Relaxed surfaces of Ir8WTl (Cmcm)

Miller indices refer to the conventional cell with roughly a = 3.9 Å, b = 86.4 Å, c = 3.9 Å. A slab's termination, or an adsorbate's site, needn't be the most stable one. Unless it was free, the lattice is the bulk crystal's, which may come from another functional.

A (110) slab (160 Ir, 20 Tl and 20 W atoms), relaxed in r2SCAN with the first 45 atoms held:
200
Lattice="3.8645 0 0 0 42.9 0 0 0 33.9415" pbc="T T F"
Tl 0.966 20.06 14.808
Tl 0.966 24.145 14.992
Ir 2.898 26.312 15.09
W 0.966 28.091 15.17
Ir 2.898 30.045 15.258
Ir 0.966 32.028 15.347
Ir 2.898 33.837 15.429
Ir 0.966 35.848 15.52
W 2.898 37.743 15.605
Ir 0.966 39.644 15.691
Ir 2.898 41.651 15.781
Ir 0.966 0.553 15.862
Ir 2.898 2.56 15.953
W 0.966 4.461 16.038
Ir 2.898 6.356 16.124
Ir 0.966 8.367 16.215
Ir 2.898 10.176 16.296
Ir 0.966 12.159 16.386
W 2.898 14.113 16.474
Ir 0.966 15.892 16.554
Tl 2.898 18.059 16.651
Tl 2.898 22.144 16.836
Ir 0.966 26.223 17.019
Ir 2.898 28.036 17.101
Ir 0.966 29.946 17.187
Ir 2.898 31.885 17.275
Ir 0.966 33.821 17.362
Ir 2.898 35.763 17.45
Ir 0.966 37.657 17.535
Ir 2.898 39.547 17.62
Ir 0.966 41.492 17.708
Ir 2.898 0.538 17.796
Ir 0.966 2.483 17.883
Ir 2.898 4.373 17.968
Ir 0.966 6.267 18.054
Ir 2.898 8.209 18.141
Ir 0.966 10.145 18.229
Ir 2.898 12.084 18.316
Ir 0.966 13.995 18.402
Ir 2.898 15.807 18.484
Tl 0.966 19.886 18.668
Tl 0.966 23.971 18.852
Ir 2.898 26.138 18.949
W 0.966 27.917 19.03
Ir 2.898 29.871 19.118
Tl 2.898 16.762 6.717
Ir 2.898 27.174 7.093
W 0.966 28.703 7.494
Ir 2.898 30.54 7.624
Ir 0.966 32.447 7.711
Ir 2.898 34.298 7.804
Ir 0.966 36.242 7.892
W 2.898 38.125 7.951
Tl 2.898 24.535 8.131
Ir 0.966 39.996 8.06
Ir 2.898 41.959 8.146
Ir 0.966 0.937 8.231
Ir 2.898 2.9 8.322
W 0.966 4.775 8.382
Ir 2.898 6.654 8.491
Ir 0.966 15.813 8.496
Ir 0.966 8.599 8.58
Ir 2.898 10.449 8.657
Ir 0.966 12.362 8.741
W 2.898 14.207 8.775
Ir 0.966 26.714 9.16
Ir 2.898 28.505 9.351
Ir 0.966 30.39 9.48
Ir 2.898 32.319 9.55
Ir 0.966 34.239 9.645
Ir 2.898 36.189 9.718
Ir 0.966 38.033 9.828
Tl 0.966 18.336 9.92
Ir 2.898 39.883 9.89
Ir 0.966 41.844 9.969
Ir 2.898 0.887 10.056
Ir 0.966 2.848 10.153
Ir 2.898 4.695 10.26
Ir 0.966 6.543 10.316
Ir 2.898 8.492 10.419
Ir 0.966 10.42 10.496
Ir 2.898 12.358 10.596
Ir 0.966 14.222 10.643
Ir 2.898 16.039 10.607
Tl 0.966 24.373 11.014
Ir 2.898 26.541 11.132
W 0.966 28.313 11.294
Ir 2.898 30.25 11.421
Ir 0.966 32.251 11.498
Ir 2.898 34.047 11.584
Ir 0.966 36.052 11.692
W 2.898 37.937 11.779
Ir 0.966 39.829 11.862
Ir 2.898 41.833 11.918
Ir 0.966 0.723 11.998
Ir 2.898 2.723 12.123
W 0.966 4.615 12.211
Ir 2.898 6.5 12.293
Ir 0.966 8.509 12.364
Ir 2.898 10.306 12.441
Ir 0.966 12.295 12.553
W 2.898 14.259 12.589
Ir 0.966 16.029 12.594
Tl 2.898 18.223 12.738
Tl 2.898 22.294 12.736
Ir 0.966 26.405 13.114
Ir 2.898 28.207 13.216
Ir 0.966 30.121 13.328
Ir 2.898 32.072 13.423
Ir 0.966 34.007 13.516
Ir 2.898 35.949 13.6
Ir 0.966 37.844 13.688
Ir 2.898 39.732 13.772
Ir 2.898 0.707 13.943
Ir 0.966 41.671 13.855
Ir 0.966 2.647 14.034
Ir 2.898 4.534 14.12
Ir 0.966 6.428 14.204
Ir 2.898 8.373 14.294
Ir 0.966 10.31 14.377
Ir 2.898 12.258 14.455
Ir 0.966 14.172 14.517
Ir 2.898 15.977 14.58
Ir 0.966 31.86 19.195
Ir 2.898 33.679 19.273
Ir 0.966 35.683 19.368
W 2.898 37.572 19.48
Ir 0.966 39.472 19.537
Ir 2.898 41.47 19.63
Ir 0.966 0.383 19.712
Ir 2.898 2.381 19.799
W 0.966 4.277 19.912
Ir 2.898 6.17 19.97
Ir 0.966 8.178 20.058
Ir 2.898 10 20.143
Ir 0.966 11.992 20.241
W 2.898 13.964 20.385
Tl 2.898 17.922 20.395
Ir 0.966 15.712 20.468
Tl 2.898 22.168 20.914
Ir 0.966 26.056 20.929
Ir 2.898 27.866 20.956
Ir 0.966 29.791 21.029
Ir 2.898 31.728 21.114
Ir 0.966 33.667 21.198
Ir 2.898 35.595 21.29
Ir 0.966 37.494 21.364
Ir 2.898 39.39 21.461
Ir 2.898 0.359 21.638
Ir 0.966 41.317 21.55
Ir 0.966 2.286 21.72
Ir 2.898 4.184 21.795
Ir 0.966 6.083 21.892
Ir 2.898 8.004 21.974
Ir 0.966 9.945 22.064
Ir 2.898 11.866 22.151
Ir 0.966 13.777 22.285
Ir 2.898 15.598 22.456
Tl 0.966 17.941 22.941
Ir 2.898 26.001 22.869
Tl 0.966 23.818 22.996
W 0.966 27.817 22.973
Ir 2.898 29.727 22.965
Ir 0.966 31.712 23.046
Ir 2.898 33.537 23.133
Ir 0.966 35.508 23.215
W 2.898 37.401 23.447
Ir 0.966 39.31 23.385
Ir 2.898 41.287 23.496
Ir 0.966 0.211 23.578
Ir 2.898 2.192 23.646
Ir 2.898 5.986 23.816
W 0.966 4.084 23.876
Ir 0.966 7.961 23.918
Ir 2.898 9.784 24.002
Ir 0.966 11.727 24.07
W 2.898 13.69 24.313
Ir 0.966 15.452 24.439
Ir 0.966 25.936 24.793
Ir 2.898 27.797 24.774
Ir 0.966 29.736 24.79
Ir 2.898 31.602 24.863
Ir 0.966 33.488 24.949
Ir 2.898 35.377 25.037
Ir 0.966 37.326 25.149
Ir 2.898 39.275 25.213
Ir 0.966 41.16 25.302
Ir 2.898 0.176 25.388
Ir 0.966 2.06 25.469
Ir 2.898 4.007 25.579
Ir 0.966 5.958 25.642
Ir 2.898 7.829 25.731
Tl 2.898 17.789 25.689
Ir 0.966 9.723 25.823
Ir 2.898 11.583 25.896
Ir 0.966 13.416 26.093
Tl 2.898 24.628 26.295
Ir 2.898 15.154 26.429
Tl 0.966 27.944 27.008
Tl 0.966 15.469 28.403

A (131) slab (128 Ir, 16 Tl and 16 W atoms), relaxed in r2SCAN with the first 64 atoms held:
160
Lattice="5.4647 0 0 -1.367 43.052 0 0 0 25.5376" pbc="T T F"
Ir 2.049 14.444 10.744
W 4.781 14.475 10.747
Ir 0.683 0.833 10.815
Ir 3.416 0.905 10.822
Ir 0.683 30.394 10.897
Ir 3.415 30.382 10.896
Tl 4.781 18.407 11.123
W 0.683 4.727 11.187
Ir 3.416 4.726 11.187
Tl 2.049 20.314 11.305
Ir 0.683 34.173 11.258
Ir 3.415 34.244 11.265
Tl -0.683 22.478 11.512
Ir 3.416 8.548 11.553
Ir 0.683 8.619 11.559
W 0.683 38.065 11.631
Ir 3.415 38.066 11.631
Tl 2.049 24.385 11.695
Ir 0.683 12.398 11.921
Ir 3.416 12.41 11.922
Ir 3.415 41.887 11.996
Ir 0.683 41.959 12.003
Ir -0.683 28.348 12.074
W 2.049 28.317 12.071
Ir 0.683 16.118 12.276
Ir 3.416 16.12 12.277
Ir 2.05 2.702 12.366
Ir 4.782 2.713 12.367
Ir -0.683 32.184 12.441
Ir 2.049 32.24 12.446
Ir 2.05 6.486 12.728
Ir 4.782 6.483 12.728
Ir -0.683 36.048 12.81
Ir 2.049 36.046 12.81
Ir 2.05 10.292 13.092
Ir 4.782 10.348 13.097
Ir -0.683 39.819 13.171
Ir 2.049 39.83 13.172
Ir 0.683 26.412 13.261
Ir 3.416 26.414 13.261
Ir 0.684 0.645 13.542
Ir 3.416 0.573 13.535
W 2.05 14.215 13.467
Ir 4.782 14.183 13.464
Ir 0.683 30.122 13.616
Ir 3.416 30.134 13.617
Tl 2.05 18.147 13.843
Ir 0.684 4.466 13.907
W 3.416 4.467 13.907
Tl 4.782 20.054 14.025
Ir 3.416 33.913 13.978
Ir 0.683 33.984 13.985
Tl 2.05 22.218 14.232
Ir 0.684 8.288 14.273
Ir 3.416 8.359 14.279
Tl -0.683 24.125 14.415
Ir 0.683 37.806 14.351
W 3.416 37.805 14.351
Ir 0.684 12.15 14.642
Ir 3.416 12.138 14.641
Ir 0.683 41.627 14.716
Ir 3.416 41.699 14.723
W -0.683 28.057 14.791
Ir 2.05 28.088 14.794
Ir 2.088 36.525 7.548
Ir -0.717 36.529 7.552
Ir 2.038 10.771 7.812
Ir 4.786 10.825 7.84
Ir 3.398 26.943 7.941
Ir 0.696 26.959 7.929
Ir -0.709 40.321 7.891
Ir 2.079 40.327 7.883
Ir 4.783 14.645 8.125
Ir 3.403 1.097 8.231
W 2.047 14.609 8.187
Ir 0.695 1.168 8.26
Tl 2.05 18.556 8.349
Ir 0.658 30.676 8.305
Ir 3.431 30.685 8.295
Ir 0.69 4.985 8.583
W 3.419 4.979 8.647
Tl 4.787 20.433 8.643
Ir 0.69 34.54 8.624
Ir 3.415 34.513 8.559
Tl -0.669 24.629 8.676
Tl 2.061 22.876 8.805
W 3.411 38.346 8.821
Ir 0.685 8.82 8.911
Ir 3.411 8.886 8.881
Ir 0.689 38.326 8.97
Ir 0.685 12.66 9.144
Ir 3.418 12.661 9.149
Ir 3.423 42.186 9.113
W -0.689 28.683 9.166
Ir 0.685 42.137 9.276
Ir 2.05 28.643 9.429
Ir 0.693 16.356 9.474
Ir 3.407 16.353 9.475
Ir 2.068 2.99 9.552
Ir 4.781 2.994 9.587
Ir -0.685 32.506 9.602
Ir 2.057 32.498 9.698
Ir 2.063 6.77 9.922
Ir 4.781 6.757 9.929
Ir 2.045 36.323 10.149
Ir -0.671 36.316 10.154
Ir 4.783 10.544 10.427
Ir 2.049 10.626 10.417
Ir 0.675 26.682 10.527
Ir 3.421 26.677 10.531
Ir -0.674 40.09 10.505
Ir 2.042 40.087 10.507
Ir 2.056 2.445 15.03
Ir 4.773 2.442 15.032
Ir 0.678 15.854 15.007
Ir 3.424 15.85 15.011
Ir 2.049 31.906 15.121
Ir -0.684 31.988 15.11
Ir 2.054 6.209 15.389
Ir 4.77 6.216 15.384
Ir -0.683 35.775 15.609
Ir 2.036 35.762 15.616
Ir 2.042 10.034 15.839
Ir 4.784 10.026 15.935
Ir -0.682 39.538 15.951
Ir 2.031 39.541 15.986
Ir 2.049 13.889 16.109
Ir 0.692 26.179 16.063
Ir 3.406 26.176 16.063
Ir 3.414 0.395 16.261
Ir 0.676 0.346 16.425
W 4.788 13.849 16.371
Ir 0.681 29.871 16.388
Ir 3.414 29.872 16.394
Ir 3.41 4.206 16.567
Ir 3.414 33.712 16.627
W 0.687 4.186 16.716
Tl 2.038 19.656 16.733
Ir 0.688 33.645 16.657
Ir 3.409 7.992 16.913
Tl 4.768 17.902 16.862
Tl -0.688 22.099 16.894
W 0.68 37.553 16.89
Ir 0.684 8.019 16.978
Ir 3.409 37.547 16.955
Ir 0.668 11.847 17.243
Ir 3.44 11.855 17.233
Tl 2.049 23.976 17.188
Ir 0.696 41.435 17.307
Ir 3.404 41.364 17.278
Ir -0.684 27.886 17.412
W 2.052 27.922 17.351
Ir 4.808 2.211 17.647
Ir 0.701 15.588 17.597
Ir 3.403 15.573 17.609
Ir 2.02 2.205 17.654
Ir -0.687 31.707 17.698
Ir 2.061 31.761 17.725
Ir 2.011 6.007 17.99
Ir 4.816 6.003 17.986

A (111) slab (128 Ir, 16 Tl and 16 W atoms), relaxed in r2SCAN with the first 60 atoms held:
160
Lattice="5.4647 0 0 1.3659 42.8783 0 0 0 25.5452" pbc="T T F"
Ir 2.049 10.607 10.838
Ir 4.781 10.552 10.836
Ir 2.049 14.459 10.96
W 4.781 14.49 10.961
Tl 4.781 18.438 11.087
Tl 2.049 20.353 11.148
Tl 4.781 22.526 11.218
Tl 2.049 24.44 11.279
W 2.049 28.388 11.405
Ir 4.781 28.42 11.406
Ir 2.049 32.327 11.53
Ir 4.781 32.271 11.528
Ir 2.049 36.149 11.652
Ir 4.781 36.151 11.652
Ir 2.049 39.947 11.773
Ir 4.781 39.937 11.773
Ir 0.683 0.88 11.894
Ir 3.416 0.952 11.897
W 0.683 4.789 12.019
Ir 3.416 4.788 12.019
Ir 3.416 8.626 12.141
Ir 0.683 8.697 12.144
Ir 0.683 12.492 12.265
Ir 3.416 12.504 12.265
Ir 0.683 16.226 12.384
Ir 3.416 16.229 12.384
Ir 3.416 26.565 12.713
Ir 6.148 26.563 12.713
Ir 3.416 30.299 12.832
Ir 6.148 30.288 12.832
Ir 3.416 34.094 12.953
Ir 6.148 34.165 12.956
W 3.416 38.002 13.078
Ir 6.148 38.003 13.078
Ir 6.148 41.839 13.2
Ir 3.416 41.911 13.202
Ir 2.05 2.844 13.324
Ir 4.782 2.855 13.324
Ir 2.05 6.642 13.445
Ir 4.782 6.64 13.445
Ir 2.05 10.464 13.567
Ir 4.782 10.52 13.569
W 2.05 14.403 13.692
Ir 4.782 14.372 13.691
Tl 2.05 18.351 13.818
Tl 4.782 20.266 13.879
Tl 2.05 22.438 13.949
Tl 4.782 24.353 14.01
Ir 2.05 28.333 14.136
W 4.782 28.301 14.135
Ir 2.05 32.184 14.259
Ir 4.782 32.24 14.261
Ir 2.05 36.064 14.383
Ir 4.782 36.062 14.383
Ir 2.05 39.849 14.504
Ir 4.782 39.86 14.504
Ir 3.416 0.793 14.625
Ir 0.684 0.865 14.628
Ir 0.684 4.701 14.75
W 3.416 4.702 14.75
Ir 3.436 30.476 7.516
Ir 6.124 30.471 7.53
Ir 3.402 34.283 7.63
Ir 6.155 34.358 7.664
Ir 6.149 38.178 7.708
W 3.417 38.174 7.792
Ir 6.155 41.997 7.913
Ir 3.403 42.073 7.887
Ir 2.077 3.029 8.019
Ir 4.753 3.033 8.03
Ir 2.079 6.798 8.138
Ir 4.757 6.793 8.142
Ir 2.039 10.641 8.238
Ir 4.785 10.701 8.255
Ir 4.782 14.499 8.332
Tl 2.057 18.43 8.344
W 2.049 14.472 8.399
Tl 4.794 24.722 8.444
Tl 4.79 20.339 8.491
Tl 2.067 22.88 8.52
Ir 2.057 28.572 8.737
Ir 4.785 32.392 8.654
W 4.775 28.652 8.753
Ir 2.05 32.37 8.81
Ir 2.065 36.252 8.834
Ir 4.78 36.255 8.861
Ir 3.42 1.034 8.995
Ir 2.064 40.028 8.951
Ir 4.78 40.023 8.982
Ir 0.686 1.051 9.169
W 3.41 4.88 9.194
Ir 3.422 8.729 9.226
Ir 0.689 4.873 9.362
Ir 0.682 8.702 9.405
Ir 0.69 12.577 9.46
Ir 3.42 12.582 9.489
Ir 0.693 16.288 9.572
Ir 3.41 16.285 9.578
Ir 3.409 26.691 9.909
Ir 6.154 26.696 9.907
Ir 3.419 30.394 10.158
Ir 6.146 30.398 10.155
Ir 6.14 34.168 10.261
Ir 3.412 34.271 10.25
Ir 3.415 38.093 10.328
W 6.14 38.094 10.308
Ir 3.412 41.921 10.494
Ir 6.138 42.024 10.507
Ir 4.791 2.923 10.649
Ir 2.039 2.93 10.656
Ir 2.039 6.735 10.774
Ir 4.789 6.734 10.769
Ir 0.689 8.529 14.846
Ir 3.422 8.629 14.836
Ir 0.687 12.411 14.936
Ir 3.415 12.403 14.941
Ir 0.68 16.142 15.121
Ir 3.423 16.14 15.128
Ir 3.405 26.457 15.459
Ir 6.155 26.459 15.458
Ir 6.146 30.203 15.628
Ir 3.4 30.203 15.657
Ir 3.415 34.082 15.7
Ir 3.411 37.915 15.755
Ir 6.14 34.058 15.854
W 6.154 37.91 15.939
Ir 3.411 41.748 15.942
Ir 2.033 2.772 16.144
Ir 4.78 2.777 16.114
Ir 6.139 41.763 16.11
Ir 4.782 6.54 16.23
Ir 2.035 6.543 16.257
Ir 2.047 10.43 16.284
Ir 2.048 14.243 16.34
Ir 4.777 10.41 16.422
W 4.788 14.236 16.577
Tl 2.028 20.004 16.601
Tl 4.775 22.473 16.641
Ir 4.781 28.273 16.74
W 2.052 28.165 16.797
Ir 2.055 32.133 16.847
Tl 4.759 18.28 16.862
Ir 4.772 32.099 16.857
Ir 2.024 35.976 16.991
Ir 4.809 35.989 16.986
Tl 2.04 24.287 17.075
Ir 2.021 39.773 17.112
Ir 4.807 39.765 17.102
Ir 0.692 0.731 17.224
Ir 3.405 0.805 17.205
W 0.681 4.627 17.297
Ir 3.413 4.621 17.373
Ir 3.41 8.441 17.425
Ir 0.689 8.513 17.457
Ir 0.664 12.298 17.586
Ir 3.442 12.303 17.573
Ir 0.699 16.019 17.727
Ir 3.404 15.995 17.749
Ir 3.427 26.519 18.117
Ir 6.135 26.527 18.121

A (111) slab (128 Ir, 16 Tl and 16 W atoms), relaxed in r2SCAN with the first 58 atoms held:
160
Lattice="5.4647 0 0 1.3659 42.8783 0 0 0 25.5432" pbc="T T F"
W 2.049 28.388 10.791
Ir 4.781 28.42 10.792
Ir 2.049 32.327 10.917
Ir 4.781 32.271 10.915
Ir 2.049 36.149 11.039
Ir 4.781 36.151 11.039
Ir 2.049 39.947 11.16
Ir 4.781 39.937 11.16
Ir 0.683 0.88 11.281
Ir 3.416 0.952 11.284
W 0.683 4.789 11.406
Ir 3.416 4.788 11.406
Ir 3.416 8.626 11.528
Ir 0.683 8.697 11.531
Ir 0.683 12.492 11.652
Ir 3.416 12.504 11.652
Ir 0.683 16.226 11.771
Ir 3.416 16.229 11.771
Ir 3.416 26.565 12.1
Ir 6.148 26.563 12.1
Ir 3.416 30.299 12.219
Ir 6.148 30.288 12.219
Ir 3.416 34.094 12.34
Ir 6.148 34.165 12.343
W 3.416 38.002 12.465
Ir 6.148 38.003 12.465
Ir 6.148 41.839 12.587
Ir 3.416 41.911 12.589
Ir 2.05 2.844 12.711
Ir 4.782 2.855 12.711
Ir 2.05 6.642 12.832
Ir 4.782 6.64 12.832
Ir 2.05 10.464 12.954
Ir 4.782 10.52 12.956
W 2.05 14.403 13.079
Ir 4.782 14.372 13.078
Tl 2.05 18.351 13.205
Tl 4.782 20.266 13.266
Tl 2.05 22.438 13.336
Tl 4.782 24.353 13.397
Ir 2.05 28.333 13.523
W 4.782 28.301 13.522
Ir 2.05 32.184 13.646
Ir 4.782 32.24 13.648
Ir 2.05 36.064 13.77
Ir 4.782 36.062 13.77
Ir 2.05 39.849 13.891
Ir 4.782 39.86 13.891
Ir 3.416 0.793 14.012
Ir 0.684 0.865 14.015
Ir 0.684 4.701 14.137
W 3.416 4.702 14.137
Ir 0.684 8.539 14.259
Ir 3.416 8.61 14.262
Ir 0.684 12.416 14.383
Ir 3.416 12.405 14.383
Ir 0.684 16.141 14.502
Ir 3.416 16.139 14.502
Ir 2.077 6.802 7.526
Ir 4.759 6.807 7.535
Ir 2.032 10.647 7.632
Ir 4.787 10.708 7.657
Ir 4.78 14.475 7.7
W 2.048 14.45 7.766
Tl 2.052 18.481 7.816
Tl 4.788 20.324 7.845
Tl 2.054 22.724 7.927
Tl 4.788 24.577 8.013
Ir 2.05 28.556 8.164
W 4.78 28.575 8.233
Ir 2.053 32.339 8.328
Ir 4.773 32.398 8.315
Ir 2.026 36.241 8.436
Ir 4.811 36.237 8.431
Ir 3.419 8.749 8.606
Ir 2.023 40.02 8.559
Ir 4.809 40.03 8.553
Ir 3.409 1.007 8.694
Ir 0.698 1.052 8.702
Ir 0.688 4.92 8.766
W 3.413 4.981 8.758
Ir 0.683 8.722 8.808
Ir 0.69 12.57 8.869
Ir 3.421 12.573 8.894
Ir 0.69 16.277 8.925
Ir 3.409 16.277 8.93
Ir 3.426 26.691 9.286
Ir 6.141 26.693 9.291
Ir 3.422 30.395 9.424
Ir 6.152 30.389 9.447
Ir 6.155 34.246 9.428
Ir 3.416 34.259 9.6
W 6.144 38.097 9.605
Ir 6.153 41.957 9.679
Ir 3.419 38.089 9.787
Ir 3.423 41.926 9.845
Ir 2.062 2.959 9.884
Ir 4.789 2.962 9.909
Ir 2.054 6.742 10.153
Ir 4.781 6.736 10.154
Ir 4.773 10.523 10.264
Ir 2.05 10.605 10.255
Ir 2.049 14.481 10.305
W 4.777 14.49 10.322
Tl 4.78 18.41 10.461
Tl 2.044 20.507 10.589
Tl 4.776 22.362 10.646
Tl 2.047 24.458 10.662
Ir 3.412 26.476 14.84
Ir 6.155 26.478 14.846
Ir 3.419 30.212 14.891
Ir 6.148 30.22 14.896
Ir 6.155 33.992 15.03
Ir 3.422 34.091 15.049
Ir 3.418 37.911 15.215
W 6.156 37.909 15.236
Ir 3.419 41.738 15.292
Ir 6.157 41.845 15.283
Ir 2.046 2.753 15.388
Ir 4.781 2.75 15.388
Ir 4.776 6.524 15.638
Ir 2.04 6.528 15.656
Ir 2.043 10.424 15.69
Ir 2.049 14.255 15.735
Ir 4.778 10.402 15.825
W 4.788 14.241 15.981
Tl 2.031 20.068 15.961
Tl 4.765 22.488 16.038
Tl 4.757 18.296 16.218
Ir 4.781 28.295 16.175
Tl 2.028 24.233 16.441
W 2.056 28.285 16.414
Ir 4.779 32.101 16.361
Ir 2.046 32.113 16.499
Ir 2.053 35.985 16.565
Ir 4.769 35.98 16.59
Ir 3.414 0.767 16.731
Ir 2.048 39.751 16.676
Ir 4.766 39.752 16.709
W 0.688 4.508 16.785
Ir 3.41 4.569 16.779
Ir 3.405 8.436 16.842
Ir 0.686 8.481 16.85
Ir 0.681 0.736 16.928
Ir 0.663 12.301 16.999
Ir 3.442 12.31 16.99
Ir 0.7 16.047 17.105
Ir 3.402 16.022 17.123
Ir 3.432 26.435 17.449
Ir 6.136 26.458 17.471
Ir 3.397 30.155 17.542
Ir 6.175 30.15 17.529
Ir 6.144 34.009 17.629
Ir 3.423 33.933 17.661
W 3.416 37.833 17.752
Ir 6.148 37.83 17.835
Ir 6.138 41.646 17.877
Ir 3.436 41.721 17.909
Ir 2.023 2.68 18.015
Ir 4.808 2.68 18.002

A (111) slab (128 Ir, 16 Tl and 16 W atoms), relaxed in r2SCAN with the first 64 atoms held:
160
Lattice="5.4647 0 0 1.3659 42.8783 0 0 0 25.3345" pbc="T T F"
Ir 3.415 41.926 10.588
Ir 6.147 41.999 10.59
Ir 2.049 2.942 10.712
Ir 4.781 2.931 10.712
Ir 2.049 6.727 10.833
Ir 4.781 6.73 10.833
Ir 2.049 10.607 10.956
Ir 4.781 10.552 10.955
Ir 2.049 14.459 11.079
W 4.781 14.49 11.08
Tl 4.781 18.438 11.206
Tl 2.049 20.353 11.267
Tl 4.781 22.526 11.336
Tl 2.049 24.44 11.397
W 2.049 28.388 11.523
Ir 4.781 28.42 11.524
Ir 2.049 32.327 11.649
Ir 4.781 32.271 11.647
Ir 2.049 36.149 11.771
Ir 4.781 36.151 11.771
Ir 2.049 39.947 11.892
Ir 4.781 39.937 11.891
Ir 0.683 0.88 12.013
Ir 3.416 0.952 12.016
W 0.683 4.789 12.138
Ir 3.416 4.788 12.138
Ir 3.416 8.626 12.26
Ir 0.683 8.697 12.262
Ir 0.683 12.492 12.383
Ir 3.416 12.504 12.384
Ir 0.683 16.226 12.502
Ir 3.416 16.229 12.503
Ir 3.416 26.565 12.832
Ir 6.148 26.563 12.832
Ir 3.416 30.299 12.951
Ir 6.148 30.288 12.951
Ir 3.416 34.094 13.072
Ir 6.148 34.165 13.074
W 3.416 38.002 13.197
Ir 6.148 38.003 13.197
Ir 6.148 41.839 13.319
Ir 3.416 41.911 13.321
Ir 2.05 2.844 13.443
Ir 4.782 2.855 13.443
Ir 2.05 6.642 13.564
Ir 4.782 6.64 13.564
Ir 2.05 10.464 13.686
Ir 4.782 10.52 13.687
W 2.05 14.403 13.811
Ir 4.782 14.372 13.81
Tl 2.05 18.351 13.937
Tl 4.782 20.266 13.998
Tl 2.05 22.438 14.067
Tl 4.782 24.353 14.128
Ir 2.05 28.333 14.255
W 4.782 28.301 14.254
Ir 2.05 32.184 14.378
Ir 4.782 32.24 14.38
Ir 2.05 36.064 14.502
Ir 4.782 36.062 14.502
Ir 2.05 39.849 14.622
Ir 4.782 39.86 14.623
Ir 3.416 0.793 14.744
Ir 0.684 0.865 14.747
Ir 3.398 26.762 7.493
Ir 6.16 26.788 7.471
Ir 3.435 30.491 7.63
Ir 6.121 30.485 7.643
Ir 3.408 34.272 7.754
Ir 6.152 34.347 7.789
Ir 6.148 38.17 7.824
W 3.417 38.164 7.906
Ir 6.156 41.992 8.008
Ir 3.405 42.066 7.987
Ir 2.077 3.02 8.103
Ir 4.755 3.026 8.114
Ir 2.078 6.809 8.224
Ir 4.758 6.805 8.229
Ir 2.041 10.647 8.354
Ir 4.785 10.705 8.371
Tl 2.054 18.412 8.433
Tl 4.808 24.503 8.356
W 2.049 14.472 8.517
Ir 4.783 14.499 8.45
Tl 4.788 20.295 8.599
Tl 2.075 22.776 8.606
W 4.775 28.552 8.637
Ir 4.786 32.379 8.791
Ir 2.051 28.546 8.875
Ir 2.051 32.361 8.933
Ir 2.062 36.246 8.954
Ir 4.779 36.25 8.98
Ir 3.422 1.029 9.107
Ir 2.065 40.021 9.065
Ir 4.78 40.017 9.094
Ir 0.687 1.044 9.275
W 3.41 4.881 9.276
Ir 3.422 8.732 9.347
Ir 0.687 4.875 9.459
Ir 0.683 8.708 9.517
Ir 0.689 12.578 9.583
Ir 3.42 12.583 9.608
Ir 0.694 16.288 9.69
Ir 3.409 16.286 9.695
Ir 3.419 26.649 10.097
Ir 6.14 26.651 10.09
Ir 3.411 30.381 10.279
Ir 6.149 30.389 10.275
Ir 6.141 34.163 10.381
Ir 3.409 34.264 10.369
Ir 3.414 38.092 10.444
W 6.141 38.092 10.423
Ir 0.685 4.699 14.891
W 3.423 4.7 14.911
Ir 0.689 8.527 14.965
Ir 3.423 8.629 14.954
Ir 0.687 12.41 15.055
Ir 3.415 12.402 15.059
Ir 0.68 16.142 15.238
Ir 3.423 16.14 15.245
Ir 3.405 26.503 15.644
Ir 6.154 26.505 15.639
Ir 6.143 30.208 15.727
Ir 3.409 30.214 15.752
Ir 3.416 34.083 15.818
Ir 3.412 37.917 15.875
Ir 6.141 34.059 15.988
W 6.153 37.91 16.058
Ir 3.412 41.747 16.06
Ir 4.783 2.774 16.24
Ir 6.141 41.762 16.227
Ir 2.034 2.77 16.27
Ir 2.036 6.545 16.381
Ir 4.785 6.542 16.355
Ir 2.047 10.43 16.401
Ir 4.778 10.412 16.543
Ir 2.048 14.245 16.459
W 4.788 14.239 16.698
Tl 2.024 20.015 16.728
Tl 4.776 22.496 16.736
W 2.05 28.319 16.817
Tl 2.045 24.379 16.901
Ir 4.781 28.292 16.884
Tl 4.756 18.289 16.979
Ir 2.058 32.144 16.98
Ir 4.778 32.086 16.964
Ir 2.021 35.982 17.111
Ir 4.805 35.986 17.105
Ir 2.022 39.771 17.231
Ir 4.808 39.765 17.221
Ir 0.694 0.725 17.348
Ir 3.408 0.799 17.326
W 0.682 4.627 17.428
Ir 3.415 4.621 17.51
Ir 3.411 8.445 17.546
Ir 0.691 8.519 17.58
Ir 0.664 12.3 17.705
Ir 3.443 12.306 17.691
Ir 0.701 16.029 17.841
Ir 3.403 16.003 17.864
